Relaxed structures from a DFT study of Cl on O's site in amorphous Ga2O3

They can include metastable forms and reference structures, such as a clean host or a free molecule. Learned potentials proposed many of the starting structures, and made any amorphous part.

A periodic cell (ClGa72O107, charge +1), relaxed in r2SCAN:
180
Lattice="12.8654 0 0 0 12.8654 0 0 0 12.8654" pbc="T T T"
O 12.731 12.101 0.015
Ga 10.728 6.215 0.146
O 4.974 11.176 0.154
O 6.49 7.123 0.287
Ga 5.882 4.26 0.362
Ga 6.804 11.211 0.383
O 3.369 0.974 0.479
O 12.052 9.51 0.465
Ga 11.018 11.302 0.534
O 1.799 6.306 0.614
Ga 7.018 1.37 0.785
Ga 1.932 2.072 1.028
Ga 7.967 6.412 1.004
O 2.607 3.856 1.061
Ga 2.187 8.042 1.051
O 9.61 10.075 1.051
Ga 5.298 8.138 1.195
Ga 4.273 12.45 1.289
O 8.392 2.374 1.491
O 12.831 4.14 1.452
Ga 11.439 1.433 1.7
O 10.482 12.722 1.701
O 11.001 6.246 1.934
O 5.778 0.591 1.952
O 0.406 1.414 2.012
O 3.707 7.782 2.041
Ga 1.515 5.188 2.07
O 7.484 11.456 2.141
O 5.485 4.035 2.169
O 6.11 9.389 2.238
Ga 12.197 9.177 2.32
O 8.347 5.465 2.535
O 1.094 8.566 2.536
Ga 8.346 9.835 2.489
O 10.747 2.89 2.63
O 8.414 7.978 2.623
Ga 11.652 4.66 2.815
O 3.768 11.56 2.8
O 12.052 10.946 2.923
O 2.685 2.227 2.984
Ga 3.831 3.689 2.959
O 5.888 6.66 3.089
Ga 6.755 4.88 3.333
O 3.048 5.359 3.251
Ga 9.999 6.893 3.403
Ga 10.384 11.947 3.386
Ga 6.505 12.578 3.421
Ga 9.108 2.78 3.514
O 0.37 5.455 3.568
Ga 1.078 1.724 3.71
Ga 4.134 6.874 3.68
O 11.231 8.361 3.678
Ga 5.323 9.742 3.847
O 7.38 3.207 3.938
O 9.379 10.502 3.937
Ga 1.972 8.909 4.13
Cl 8.584 0.512 4.188
O 10.557 5.22 4.205
Ga 7.372 7.343 4.191
Ga 2.839 11.947 4.265
O 1.32 0.085 4.416
O 11.483 0.168 4.431
O 3.822 8.815 4.388
Ga 12.851 11.6 4.509
O 5.964 11.271 4.616
O 1.601 10.568 4.749
O 5.709 0.821 4.831
O 4.556 3.591 4.765
O 12.861 2.588 4.889
O 9.148 7.562 5.007
O 6.487 8.732 4.985
Ga 6.1 2.542 5.121
O 7.055 5.68 5.063
Ga 10.351 9.367 5.077
O 9.996 2.846 5.289
Ga 0.669 6.114 5.269
O 1.691 7.617 5.389
O 4.141 6.493 5.549
Ga 11.344 1.627 5.602
O 11.806 10.539 5.672
Ga 10.729 4.633 5.936
Ga 3.699 4.76 5.938
O 3.598 12.104 5.93
O 1.801 4.7 5.953
Ga 5.449 12.284 6.161
O 12.047 6.259 6.369
Ga 0.754 3.303 6.467
O 6.809 3.214 6.641
Ga 7.616 4.899 6.61
Ga 3.255 7.735 6.652
Ga 6.423 8.858 6.785
O 9.793 9.176 6.824
O 9.354 5.421 6.852
Ga 9.283 7.316 6.937
O 11.891 3.618 7.045
O 8.837 11.97 7.14
O 1.526 1.815 7.179
Ga 2.485 11.32 7.183
O 11.579 0.78 7.288
O 2.882 9.497 7.308
Ga 12.383 10.428 7.402
O 5.976 10.516 7.419
O 7.529 7.608 7.522
O 6.274 0.131 7.608
O 0.775 11.801 7.645
O 4.199 4.555 7.677
O 4.98 8.09 7.786
O 0.151 8.755 7.799
Ga 10.115 12.784 8.026
O 2.378 6.898 8.113
Ga 12.096 7.051 8.132
Ga 5.806 3.57 8.221
O 4.658 2.064 8.335
Ga 2.902 2.345 8.341
O 6.823 5.164 8.264
Ga 7.437 11.592 8.251
Ga 0.304 0.838 8.525
O 10.343 7.521 8.58
O 3.617 11.662 8.611
Ga 4.331 9.826 8.701
O 10.978 10.902 8.664
Ga 6.168 6.807 8.756
Ga 9.8 9.315 8.764
Ga 11.624 3.815 8.924
O 2.112 3.865 9.029
Ga 1.664 8.442 8.989
Ga 3.156 5.486 9.146
O 12.392 5.494 9.145
O 8.144 9.993 9.204
Ga 5.983 0.913 9.293
O 9.875 3.837 9.252
O 6.947 2.533 9.389
O 9.638 0.828 9.541
O 12.703 2.444 9.539
O 2.069 1.1 9.571
Ga 8.775 2.548 9.724
O 4.787 6.097 9.861
O 7.287 12.498 9.935
O 2.992 9.204 9.951
O 0.302 7.748 10.06
Ga 3.18 12.584 10.118
O 12.45 12.822 10.121
O 5.266 10.223 10.299
O 6.728 7.637 10.364
Ga 11.444 11.284 10.437
Ga 6.902 9.463 10.479
Ga 1.429 2.939 10.581
O 4.691 0.646 10.678
O 2.281 5.905 10.821
Ga 0.407 5.994 10.751
O 10.382 9.222 10.902
O 0.018 10.207 10.858
Ga 8.686 0.157 11.14
O 3.197 3.268 11.371
Ga 12.115 8.594 11.442
O 8.686 2.104 11.549
O 0.363 4.268 11.478
Ga 5.36 6.885 11.504
O 2.657 11.543 11.502
Ga 3.783 9.917 11.621
O 10.219 11.904 11.698
Ga 12.551 0.753 11.775
Ga 4.252 1.897 11.943
O 12.111 6.838 12.063
O 1.08 1.868 12.172
O 7.56 9.849 12.172
Ga 1.084 10.843 12.237
Ga 2.868 4.97 12.335
O 4.485 8.34 12.333
Ga 9.245 9.084 12.389
O 4.666 5.395 12.502
O 7.555 12.794 12.639
O 11.373 1.868 12.74
O 5.84 2.486 12.673
Ga 12.119 3.584 12.713
O 10.438 4.417 12.653
O 9.248 7.268 12.787
O 2.166 9.498 12.842
Ga 8.903 3.38 12.86
O 7.623 4.739 12.851

A periodic cell (ClGa72O107, charge +1), relaxed in HSE06:
180
Lattice="12.8654 0 0 0 12.8654 0 0 0 12.8654" pbc="T T T"
O 7.609 4.742 0.018
O 12.741 12.104 0.005
Ga 10.698 6.211 0.148
O 4.979 11.192 0.145
O 6.463 7.123 0.294
Ga 5.872 4.254 0.379
Ga 6.802 11.206 0.385
O 3.371 0.979 0.479
O 12.055 9.517 0.477
Ga 11.026 11.308 0.516
O 1.785 6.309 0.613
Ga 7.017 1.362 0.783
Ga 1.934 2.078 1.019
Ga 7.942 6.431 1.009
O 9.621 10.088 1.038
O 2.59 3.862 1.056
Ga 2.172 8.044 1.052
Ga 5.271 8.154 1.181
Ga 4.272 12.45 1.285
O 12.815 4.145 1.441
O 8.382 2.37 1.485
Ga 11.448 1.444 1.688
O 10.522 12.717 1.707
O 5.788 0.572 1.948
O 10.976 6.235 1.933
O 0.41 1.431 2.009
O 3.694 7.754 2.021
Ga 1.509 5.184 2.06
O 7.481 11.435 2.145
O 5.48 4.04 2.187
O 6.064 9.401 2.22
Ga 12.2 9.181 2.327
O 1.092 8.568 2.545
Ga 8.391 9.854 2.489
O 10.742 2.881 2.632
O 8.333 5.52 2.554
O 8.397 8.013 2.628
Ga 11.645 4.663 2.806
O 3.745 11.58 2.787
O 12.073 10.939 2.948
O 2.68 2.243 2.983
Ga 3.829 3.693 2.98
O 5.879 6.66 3.099
O 3.04 5.356 3.249
Ga 6.756 4.89 3.341
Ga 9.976 6.879 3.399
Ga 10.424 11.946 3.387
Ga 6.51 12.568 3.418
Ga 9.121 2.76 3.536
O 0.367 5.442 3.559
Ga 1.084 1.715 3.706
Ga 4.126 6.873 3.672
O 11.21 8.358 3.66
Ga 5.322 9.731 3.841
O 7.399 3.22 3.941
O 9.408 10.516 3.938
Ga 1.972 8.908 4.137
Cl 8.599 0.505 4.164
O 10.553 5.206 4.201
Ga 7.363 7.352 4.181
Ga 2.844 11.95 4.264
O 1.322 0.077 4.403
O 3.817 8.799 4.354
O 11.492 0.141 4.469
Ga 0.002 11.585 4.533
O 5.934 11.274 4.605
O 5.747 0.825 4.832
O 4.556 3.588 4.777
O 1.621 10.567 4.756
O 0.008 2.565 4.899
O 9.14 7.554 4.997
O 6.481 8.735 4.985
Ga 6.112 2.551 5.114
O 7.044 5.691 5.067
Ga 10.365 9.363 5.07
O 10.011 2.827 5.295
Ga 0.679 6.104 5.253
O 1.68 7.617 5.393
O 4.116 6.496 5.547
Ga 11.358 1.614 5.609
O 11.839 10.496 5.685
Ga 10.725 4.624 5.93
O 1.801 4.692 5.949
Ga 3.701 4.763 5.946
O 3.598 12.123 5.928
Ga 5.447 12.295 6.152
O 12.051 6.254 6.344
Ga 0.756 3.297 6.466
O 6.809 3.229 6.633
Ga 7.608 4.915 6.61
Ga 3.243 7.73 6.663
O 9.351 5.421 6.838
Ga 6.418 8.85 6.784
O 9.782 9.173 6.805
Ga 9.27 7.316 6.922
O 11.901 3.637 7.045
O 1.529 1.82 7.188
Ga 2.497 11.312 7.175
O 8.84 11.977 7.165
O 11.583 0.783 7.3
O 2.917 9.499 7.28
Ga 12.404 10.405 7.418
O 5.986 10.505 7.422
O 7.527 7.606 7.519
O 6.262 0.116 7.611
O 0.785 11.781 7.637
O 4.205 4.562 7.678
O 4.986 8.081 7.789
O 0.155 8.729 7.849
Ga 10.119 12.796 8.035
O 2.386 6.896 8.131
Ga 12.083 7.039 8.086
Ga 5.81 3.573 8.213
O 4.663 2.074 8.333
O 6.816 5.17 8.262
Ga 7.431 11.589 8.254
Ga 2.905 2.329 8.353
Ga 0.309 0.847 8.53
O 10.346 7.533 8.551
O 3.619 11.654 8.606
Ga 9.796 9.321 8.739
Ga 4.34 9.823 8.685
O 10.988 10.888 8.663
Ga 6.162 6.808 8.762
Ga 11.643 3.837 8.925
O 2.134 3.854 9.035
Ga 1.665 8.409 9.035
O 12.402 5.528 9.14
Ga 3.161 5.477 9.155
O 8.148 9.99 9.208
Ga 5.991 0.922 9.286
O 9.9 3.836 9.27
O 6.96 2.536 9.37
O 9.63 0.836 9.543
O 12.719 2.458 9.522
O 2.071 1.084 9.566
Ga 8.784 2.557 9.726
O 4.784 6.098 9.869
O 3 9.215 9.933
O 7.289 12.507 9.93
Ga 3.191 12.576 10.109
O 12.437 12.837 10.115
O 0.351 7.769 10.155
O 5.27 10.209 10.289
O 6.724 7.633 10.366
Ga 11.445 11.289 10.433
Ga 6.904 9.456 10.479
Ga 1.426 2.955 10.584
O 4.688 0.66 10.663
O 2.271 5.873 10.825
Ga 0.397 6.005 10.77
O 10.385 9.218 10.917
O 0.006 10.221 10.873
Ga 8.681 0.164 11.139
O 3.19 3.262 11.384
O 8.677 2.112 11.545
O 0.32 4.264 11.453
Ga 5.358 6.882 11.507
Ga 12.112 8.603 11.471
O 2.665 11.533 11.489
Ga 3.781 9.911 11.601
O 10.222 11.909 11.691
Ga 12.56 0.755 11.771
Ga 4.251 1.895 11.942
O 12.073 6.834 12.067
O 1.082 1.872 12.164
O 7.561 9.85 12.169
Ga 1.093 10.846 12.23
Ga 2.873 4.968 12.341
O 4.481 8.343 12.316
Ga 9.243 9.087 12.387
O 4.668 5.384 12.498
O 7.561 12.788 12.643
O 11.384 1.87 12.734
O 5.832 2.484 12.687
Ga 12.098 3.594 12.707
O 10.415 4.414 12.661
O 9.228 7.276 12.804
O 2.162 9.498 12.841
Ga 8.882 3.382 12.863

A periodic cell (ClGa72O107, charge -1), relaxed in r2SCAN:
180
Lattice="12.8654 0 0 0 12.8654 0 0 0 12.8654" pbc="T T T"
Ga 8.905 3.418 0.022
O 7.59 4.771 0.006
O 2.206 9.58 0.116
O 4.98 11.216 0.116
O 12.755 12.095 0.103
Ga 10.729 6.295 0.2
O 6.415 7.123 0.28
O 3.261 0.97 0.369
Ga 5.86 4.252 0.381
Ga 6.814 11.235 0.402
O 1.787 6.283 0.577
O 12.1 9.296 0.572
Ga 7.012 1.378 0.722
Ga 1.802 2.056 0.86
Ga 7.931 6.46 0.923
O 2.505 3.803 0.999
Ga 2.176 8.014 1.038
O 9.725 10.261 1.148
Ga 11.401 11.227 1.141
Ga 4.233 12.515 1.176
Ga 5.25 8.099 1.256
O 8.319 2.41 1.445
O 12.761 4.249 1.351
Ga 11.429 1.533 1.69
O 5.714 0.661 1.849
O 10.602 12.785 1.808
O 0.4 1.526 1.998
Ga 1.514 5.146 2.035
O 11.082 6.448 1.971
O 3.654 7.694 2.06
O 5.528 4.003 2.198
O 5.891 9.485 2.207
O 7.387 11.521 2.216
Ga 12.241 8.913 2.386
O 10.7 2.997 2.54
O 8.335 5.675 2.535
O 1.107 8.308 2.615
Ga 8.508 10.061 2.586
O 8.375 8.232 2.689
O 12.325 10.772 2.748
Ga 11.618 4.696 2.774
O 4.011 11.856 2.9
O 2.766 2.168 2.972
Ga 3.881 3.611 3.009
O 5.866 6.676 3.028
O 3.072 5.269 3.226
Ga 6.879 4.774 3.312
Ga 6.07 12.455 3.338
Ga 9.952 6.947 3.426
Ga 9.148 2.335 3.515
O 0.403 5.37 3.544
Ga 9.74 12.794 3.545
Ga 1.144 1.757 3.685
Ga 4.127 6.801 3.678
O 11.092 8.481 3.77
O 7.483 3.099 3.924
Ga 5.352 9.622 3.92
O 9.452 10.938 3.939
Ga 7.324 7.29 4.121
O 10.612 5.312 4.17
Ga 1.978 8.864 4.152
O 1.298 0.059 4.288
Ga 12.759 11.629 4.346
Ga 2.836 11.95 4.275
O 11.449 0.169 4.419
O 3.812 8.748 4.413
O 1.618 10.56 4.641
O 5.981 11.165 4.682
O 5.817 0.737 4.83
O 4.581 3.483 4.797
O 0.073 2.574 4.9
O 6.922 5.568 5.021
O 8.989 7.302 4.969
O 6.439 8.607 5.043
Ga 10.38 9.727 5.017
Ga 6.188 2.48 5.095
O 10.142 2.889 5.197
Ga 0.702 6.049 5.234
O 1.709 7.562 5.403
O 4.142 6.429 5.547
Ga 11.405 1.618 5.59
O 11.913 10.562 5.686
Ga 10.724 4.617 5.859
Ga 3.718 4.693 5.927
O 3.647 12.129 5.928
O 1.825 4.655 5.955
Cl 8.629 0.699 6.079
Ga 5.527 12.199 6.207
O 12.069 6.231 6.291
Ga 0.756 3.282 6.512
O 9.393 9.28 6.477
O 6.801 3.18 6.639
Ga 7.603 4.881 6.573
Ga 3.273 7.699 6.648
O 9.351 5.357 6.841
Ga 9.248 7.299 6.817
Ga 6.463 8.78 6.834
O 11.887 3.635 7.044
O 1.515 1.762 7.17
Ga 2.595 11.307 7.202
O 11.584 0.749 7.274
O 3.014 9.491 7.266
Ga 12.579 10.365 7.405
O 7.531 7.495 7.533
O 5.978 10.439 7.456
O 0.891 11.779 7.629
O 6.324 0.004 7.702
O 4.174 4.493 7.676
O 0.346 8.654 7.701
O 5.009 8.011 7.837
Ga 9.882 0.265 7.861
O 9.1 11.507 7.942
Ga 12.088 7.101 7.991
O 2.426 6.859 8.123
Ga 5.763 3.534 8.18
O 6.809 5.107 8.244
O 10.383 7.777 8.245
O 4.644 1.98 8.259
Ga 2.885 2.287 8.328
Ga 9.667 9.661 8.304
Ga 0.246 0.773 8.519
Ga 7.349 11.443 8.52
Ga 4.386 9.756 8.726
O 11.284 10.509 8.695
O 3.699 11.626 8.653
Ga 6.162 6.726 8.791
Ga 11.584 3.869 8.902
O 2.065 3.807 8.994
Ga 1.697 8.36 9.04
Ga 3.122 5.413 9.138
O 12.353 5.576 9.067
Ga 5.989 0.919 9.313
O 8.028 9.757 9.267
O 9.48 1.101 9.409
O 6.854 2.591 9.428
O 9.875 4.023 9.411
O 12.619 2.423 9.458
O 2.053 1.075 9.57
Ga 8.685 2.756 9.743
O 4.752 5.992 9.876
O 3.02 9.181 9.957
O 0.324 7.793 10.116
O 7.262 12.529 10.055
Ga 3.171 12.576 10.111
O 12.467 12.726 10.064
O 6.693 7.47 10.447
O 5.328 10.11 10.352
Ga 11.401 11.143 10.43
Ga 1.303 2.846 10.538
Ga 6.933 9.269 10.637
O 4.672 0.665 10.665
Ga 0.345 6.006 10.697
O 2.228 5.875 10.787
O 0.091 10.219 10.957
Ga 8.743 0.275 11.106
O 10.482 9.4 11.113
O 3.072 3.229 11.346
O 0.259 4.25 11.362
O 8.6 2.2 11.54
Ga 5.257 6.817 11.526
Ga 12.167 8.622 11.542
O 2.714 11.527 11.507
O 10.363 12.27 11.527
Ga 3.809 9.9 11.643
Ga 12.185 0.622 11.738
Ga 4.211 1.932 11.897
O 12.067 6.811 12.014
O 0.848 1.792 12.094
Ga 2.786 4.934 12.302
O 7.6 9.827 12.286
Ga 1.136 10.904 12.27
O 4.39 8.278 12.362
O 4.593 5.335 12.526
Ga 9.365 9.229 12.542
O 5.79 2.505 12.634
Ga 12.043 3.615 12.645
O 11.232 1.938 12.73
O 10.383 4.512 12.695
O 7.622 12.791 12.657
O 9.252 7.371 12.841

A periodic cell (ClGa72O107, charge -1), relaxed in HSE06:
180
Lattice="12.8654 0 0 0 12.8654 0 0 0 12.8654" pbc="T T T"
Ga 8.879 3.421 0.019
O 7.573 4.776 0.034
O 2.201 9.572 0.108
O 4.984 11.225 0.114
O 12.76 12.089 0.101
Ga 10.697 6.292 0.199
O 6.396 7.125 0.29
O 3.262 0.971 0.373
Ga 5.848 4.246 0.398
Ga 6.813 11.24 0.397
O 1.778 6.285 0.578
O 12.114 9.293 0.589
Ga 7.01 1.372 0.719
Ga 1.796 2.059 0.837
Ga 7.909 6.472 0.939
O 2.485 3.803 0.996
Ga 2.164 8.015 1.043
O 9.741 10.266 1.147
Ga 5.228 8.124 1.235
Ga 11.417 11.228 1.151
Ga 4.235 12.515 1.174
O 12.745 4.256 1.338
O 8.315 2.402 1.434
Ga 11.434 1.544 1.683
O 5.723 0.645 1.843
O 10.632 12.788 1.824
O 0.406 1.545 1.99
Ga 1.506 5.142 2.025
O 11.055 6.434 1.968
O 3.651 7.674 2.038
O 5.52 4.006 2.212
O 5.86 9.489 2.205
O 7.382 11.506 2.212
Ga 12.246 8.915 2.398
O 10.701 2.996 2.541
O 8.316 5.702 2.551
O 1.108 8.312 2.626
Ga 8.528 10.071 2.583
O 8.366 8.253 2.7
Ga 11.611 4.699 2.764
O 12.326 10.766 2.761
O 4.008 11.872 2.897
O 2.768 2.182 2.987
Ga 3.878 3.617 3.032
O 5.863 6.668 3.042
O 3.066 5.271 3.221
Ga 6.87 4.784 3.324
Ga 6.062 12.442 3.331
Ga 9.945 6.94 3.429
Ga 9.159 2.337 3.528
O 0.403 5.359 3.535
Ga 9.765 12.793 3.553
Ga 1.15 1.749 3.676
Ga 4.124 6.801 3.668
O 11.08 8.479 3.761
O 7.491 3.108 3.922
Ga 5.349 9.609 3.92
O 9.462 10.943 3.941
Ga 7.322 7.295 4.117
O 10.616 5.309 4.169
Ga 1.978 8.859 4.166
O 1.299 0.047 4.26
Ga 2.839 11.95 4.271
O 3.808 8.729 4.38
Ga 12.77 11.614 4.359
O 11.454 0.142 4.452
O 1.631 10.559 4.637
O 5.951 11.162 4.68
O 5.836 0.737 4.82
O 4.587 3.487 4.809
O 0.084 2.546 4.907
O 6.919 5.573 5.028
O 8.983 7.297 4.966
O 6.434 8.606 5.045
Ga 10.388 9.728 5.014
Ga 6.197 2.482 5.088
O 10.163 2.885 5.195
Ga 0.717 6.036 5.22
O 1.695 7.564 5.418
O 4.116 6.431 5.544
Ga 11.412 1.605 5.593
O 11.936 10.525 5.693
Ga 10.725 4.613 5.855
Ga 3.723 4.696 5.937
O 3.64 12.138 5.926
O 1.829 4.642 5.95
Cl 8.633 0.734 6.091
Ga 5.516 12.214 6.193
O 12.081 6.224 6.268
Ga 0.758 3.271 6.506
O 9.391 9.282 6.462
O 6.798 3.189 6.63
Ga 7.602 4.886 6.572
Ga 3.264 7.689 6.664
O 9.35 5.358 6.828
Ga 9.237 7.301 6.809
Ga 6.455 8.772 6.834
O 11.903 3.659 7.044
O 1.516 1.763 7.179
O 3.041 9.49 7.238
Ga 2.598 11.296 7.198
O 11.583 0.757 7.282
Ga 12.582 10.348 7.426
O 7.534 7.506 7.541
O 5.986 10.426 7.467
O 0.894 11.756 7.624
O 4.183 4.501 7.68
O 6.311 12.859 7.693
O 5.013 8.002 7.839
O 0.34 8.639 7.769
Ga 9.881 0.269 7.862
Ga 12.08 7.087 7.947
O 9.09 11.515 7.913
O 2.435 6.855 8.144
Ga 5.768 3.538 8.173
O 6.806 5.114 8.237
O 10.391 7.784 8.21
O 4.647 1.989 8.257
Ga 2.887 2.27 8.338
Ga 9.659 9.671 8.28
Ga 0.244 0.783 8.525
Ga 7.348 11.446 8.51
O 3.696 11.62 8.646
Ga 4.4 9.759 8.71
O 11.269 10.516 8.694
Ga 6.163 6.727 8.797
Ga 11.605 3.892 8.902
O 2.091 3.794 9.005
O 12.363 5.613 9.071
Ga 1.705 8.333 9.083
Ga 3.131 5.402 9.15
Ga 5.994 0.927 9.299
O 8.047 9.776 9.275
O 9.475 1.103 9.404
O 12.636 2.439 9.44
O 6.866 2.593 9.408
O 9.893 4.016 9.403
O 2.055 1.061 9.566
Ga 8.696 2.76 9.735
O 4.756 5.996 9.884
O 3.036 9.194 9.937
O 7.265 12.541 10.036
Ga 3.179 12.568 10.104
O 12.453 12.737 10.059
O 0.409 7.808 10.239
O 5.336 10.107 10.342
O 6.693 7.477 10.448
Ga 11.393 11.143 10.432
Ga 1.302 2.854 10.539
O 4.669 0.675 10.649
Ga 6.941 9.274 10.63
Ga 0.341 6.011 10.721
O 2.225 5.834 10.794
O 0.074 10.234 10.967
Ga 8.74 0.283 11.098
O 10.489 9.401 11.136
O 0.218 4.243 11.34
O 3.064 3.215 11.366
O 8.601 2.211 11.529
Ga 5.263 6.816 11.53
O 2.72 11.517 11.497
O 10.358 12.279 11.514
Ga 12.171 8.628 11.573
Ga 3.811 9.896 11.618
Ga 12.189 0.616 11.739
Ga 4.212 1.924 11.897
O 12.018 6.805 12.006
O 0.851 1.783 12.079
Ga 2.795 4.928 12.311
O 4.397 8.287 12.342
O 7.602 9.832 12.282
Ga 1.142 10.9 12.263
O 4.597 5.327 12.523
Ga 9.36 9.232 12.548
O 5.782 2.503 12.646
Ga 12.018 3.627 12.64
O 7.617 12.794 12.646
O 11.247 1.937 12.727
O 10.357 4.508 12.7
O 9.23 7.38 12.862
